Relaxed crystal structures

CaIrGe2 (Immm), relaxed in r2SCAN:
{"group": "Immm", "cell": {"a": 4.368, "b": 8.878, "c": 15.954}, "sites": [["Ca", "4g", 0, 0.2444, 0], ["Ca", "4i", 0, 0, 0.2056], ["Ir", "8l", 0, 0.2499, 0.3525], ["Ge", "4i", 0, 0, 0.4189], ["Ge", "4j", 0.5, 0, 0.0792], ["Ge", "8l", 0, 0.3487, 0.1992]]}

YNiGe2 (Immm), relaxed in r2SCAN:
{"group": "Immm", "cell": {"a": 4.165, "b": 8.466, "c": 15.881}, "sites": [["Y", "4g", 0, 0.2407, 0], ["Y", "4i", 0, 0, 0.2045], ["Ni", "8l", 0, 0.249, 0.3514], ["Ge", "4i", 0, 0, 0.4204], ["Ge", "4j", 0.5, 0, 0.0771], ["Ge", "8l", 0, 0.3421, 0.1955]]}

YZrNi2Ge4 (Immm), relaxed in r2SCAN:
{"group": "Immm", "cell": {"a": 4.067, "b": 8.29, "c": 15.865}, "sites": [["Y", "4g", 0, 0.2469, 0], ["Zr", "4i", 0, 0, 0.2012], ["Ni", "8l", 0, 0.2493, 0.3493], ["Ge", "4i", 0, 0, 0.4214], ["Ge", "4j", 0.5, 0, 0.0782], ["Ge", "8l", 0, 0.3402, 0.2003]]}

YZrCo2Ge4 (Immm), relaxed in r2SCAN:
{"group": "Immm", "cell": {"a": 4.061, "b": 8.415, "c": 15.498}, "sites": [["Y", "4g", 0, 0.2389, 0], ["Zr", "4i", 0, 0, 0.2072], ["Co", "8l", 0, 0.2486, 0.3505], ["Ge", "4i", 0, 0, 0.4167], ["Ge", "4j", 0.5, 0, 0.0811], ["Ge", "8l", 0, 0.3373, 0.2]]}

YNbCo2Ge4 (Immm), relaxed in r2SCAN:
{"group": "Immm", "cell": {"a": 4.006, "b": 8.272, "c": 15.483}, "sites": [["Y", "4g", 0, 0.2406, 0], ["Nb", "4i", 0, 0, 0.2058], ["Co", "8l", 0, 0.2481, 0.3497], ["Ge", "4i", 0, 0, 0.418], ["Ge", "4j", 0.5, 0, 0.0831], ["Ge", "8l", 0, 0.3347, 0.2023]]}

LuNbCo2Ge4 (Immm), relaxed in r2SCAN:
{"group": "Immm", "cell": {"a": 3.965, "b": 8.255, "c": 15.398}, "sites": [["Lu", "4g", 0, 0.2409, 0], ["Nb", "4i", 0, 0, 0.205], ["Co", "8l", 0, 0.2485, 0.3515], ["Ge", "4i", 0, 0, 0.4191], ["Ge", "4j", 0.5, 0, 0.0815], ["Ge", "8l", 0, 0.3347, 0.2024]]}

ThZrCo2Ge4 (Immm), relaxed in r2SCAN:
{"group": "Immm", "cell": {"a": 4.113, "b": 8.49, "c": 15.591}, "sites": [["Th", "4g", 0, 0.2423, 0], ["Zr", "4i", 0, 0, 0.2078], ["Co", "8l", 0, 0.2474, 0.3504], ["Ge", "4i", 0, 0, 0.4171], ["Ge", "4j", 0.5, 0, 0.0828], ["Ge", "8l", 0, 0.3363, 0.2019]]}

ThTiCo2Ge4 (Immm), relaxed in r2SCAN:
{"group": "Immm", "cell": {"a": 4.061, "b": 8.376, "c": 15.46}, "sites": [["Th", "4g", 0, 0.2411, 0], ["Ti", "4i", 0, 0, 0.2082], ["Co", "8l", 0, 0.2472, 0.3499], ["Ge", "4i", 0, 0, 0.4172], ["Ge", "4j", 0.5, 0, 0.0866], ["Ge", "8l", 0, 0.3377, 0.2042]]}

YNbCo2Ge2Si2 (Immm), relaxed in r2SCAN:
{"group": "Immm", "cell": {"a": 3.867, "b": 8.215, "c": 15.472}, "sites": [["Y", "4g", 0, 0.2442, 0], ["Nb", "4i", 0, 0, 0.2081], ["Co", "8l", 0, 0.2478, 0.3483], ["Ge", "4i", 0, 0, 0.415], ["Ge", "4j", 0.5, 0, 0.0826], ["Si", "8l", 0, 0.3291, 0.2063]]}

YNbCo2Ge2Si2 (Immm), relaxed in PBEsol:
{"group": "Immm", "cell": {"a": 3.859, "b": 8.178, "c": 15.321}, "sites": [["Y", "4g", 0, 0.2439, 0], ["Nb", "4i", 0, 0, 0.2077], ["Co", "8l", 0, 0.2495, 0.3479], ["Ge", "4i", 0, 0, 0.4143], ["Ge", "4j", 0.5, 0, 0.0824], ["Si", "8l", 0, 0.3325, 0.2048]]}

YNbCo2Ge2Si2 (Immm), relaxed in r2SCAN:
{"group": "Immm", "cell": {"a": 4.006, "b": 8.136, "c": 15.134}, "sites": [["Y", "4g", 0, 0.2407, 0], ["Nb", "4i", 0, 0, 0.2026], ["Co", "8l", 0, 0.2486, 0.352], ["Si", "4i", 0, 0, 0.4194], ["Si", "4j", 0.5, 0, 0.0814], ["Ge", "8l", 0, 0.3362, 0.2006]]}

YNbCo2Ge2Si2 (Pmma), relaxed in r2SCAN:
{"group": "Pmma", "cell": {"a": 4.076, "b": 3.886, "c": 15.615}, "sites": [["Y", "2e", 0.25, 0, 0.1137], ["Nb", "2f", 0.25, 0.5, 0.5941], ["Co", "2e", 0.25, 0, 0.3337], ["Co", "2f", 0.25, 0.5, 0.8071], ["Ge", "2f", 0.25, 0.5, 0.953], ["Ge", "2f", 0.25, 0.5, 0.2609], ["Si", "2e", 0.25, 0, 0.7338], ["Si", "2e", 0.25, 0, 0.4663]]}
